Relaxed crystal structures

K2Ag2SnS4 (Fddd), relaxed in r2SCAN+rVV10:
{"group": "Fddd", "origin": 1, "cell": {"a": 6.298, "b": 13.527, "c": 21.57}, "sites": [["Sn", "8a", 0, 0, 0], ["K", "16g", 0, 0, 0.1872], ["Ag", "16g", 0, 0, 0.4221], ["S", "32h", 0.7969, 0.1106, 0.0642]]}

Na2Ag2SiS4 (Fddd), relaxed in r2SCAN+rVV10:
{"group": "Fddd", "origin": 1, "cell": {"a": 6.519, "b": 12.702, "c": 18.766}, "sites": [["Si", "8a", 0, 0, 0], ["Na", "16g", 0, 0, 0.1899], ["Ag", "16g", 0, 0, 0.4231], ["S", "32h", 0.8166, 0.1032, 0.0627]]}

K2Ag2SiS4 (Ibam), relaxed in r2SCAN+rVV10:
{"group": "Ibam", "cell": {"a": 5.644, "b": 12.573, "c": 12.721}, "sites": [["Si", "4a", 0, 0, 0.25], ["Ag", "8e", 0.25, 0.25, 0.25], ["K", "8j", 0.7101, 0.1149, 0], ["S", "16k", 0.1995, 0.0968, 0.1434]]}
